Relaxed structures: Ni(001) on ZrO2(110) (polar orthorhombic hafnia structure)

The metal film is strained to fit the substrate, and the learned potential PET-MAD placed it. DFT then relaxed the substrate's upper half and the film's two nearest planes, with the rest of the film rigid.

The substrate's slab alone (24 O and 12 Zr atoms), relaxed in r2SCAN+rVV10:
36
Lattice="0 5.0843 0 -7.3076 0 0 0 0 27.5164" pbc="T T F"
O -2.486 1.207 5.5
O -6.895 3.432 5.522
O -2.376 3.839 5.686
Zr -4.077 0.017 5.941
O -5.995 0.846 6.035
Zr -0.707 5.009 5.969
O -4.48 3.279 6.818
Zr -2.503 2.534 7.251
Zr -6.332 2.565 7.267
O -0.806 1.271 7.598
O -3.681 0.742 7.717
O -0.748 3.832 7.718
O -5.965 1.263 9.092
O -3.103 3.255 9.13
O -5.863 3.813 9.201
Zr -0.378 0.022 9.422
Zr -4.197 5.067 9.591
O -2.206 0.711 10.001
O -0.691 3.253 10.467
Zr -6.017 2.525 10.867
Zr -2.528 2.566 11.035
O -7.113 0.713 11.326
O -4.351 1.271 11.256
O -4.25 3.806 11.364
O -2.158 1.292 12.739
O -6.529 3.287 12.742
O -2.101 3.815 12.859
Zr -3.882 0.025 13.191
Zr -0.403 5.077 13.206
O -5.734 0.74 13.638
O -4.218 3.392 14.424
Zr -2.199 2.47 14.488
Zr -6.135 2.56 14.518
O -0.53 1.299 14.771
O -3.321 0.894 14.935
O -0.42 3.751 14.958

The strained film alone (24 Ni atoms), relaxed in r2SCAN+rVV10:
24
Lattice="0 5.0843 0 -7.3076 0 0 0 0 27.5164" pbc="T T F"
Ni -5.949 1.258 17.292
Ni -3.513 1.258 17.292
Ni -1.077 1.258 17.292
Ni -5.949 3.8 17.292
Ni -3.513 3.8 17.292
Ni -1.077 3.8 17.292
Ni -7.167 2.529 18.929
Ni -4.731 2.529 18.929
Ni -2.295 2.529 18.929
Ni -7.167 5.071 18.929
Ni -4.731 5.071 18.929
Ni -2.295 5.071 18.929
Ni -5.95 1.257 20.663
Ni -3.514 1.257 20.663
Ni -1.078 1.257 20.663
Ni -5.95 3.799 20.663
Ni -3.514 3.799 20.663
Ni -1.078 3.799 20.663
Ni -7.168 2.528 22.396
Ni -4.732 2.528 22.396
Ni -2.296 2.528 22.396
Ni -7.168 5.07 22.396
Ni -4.732 5.07 22.396
Ni -2.296 5.07 22.396
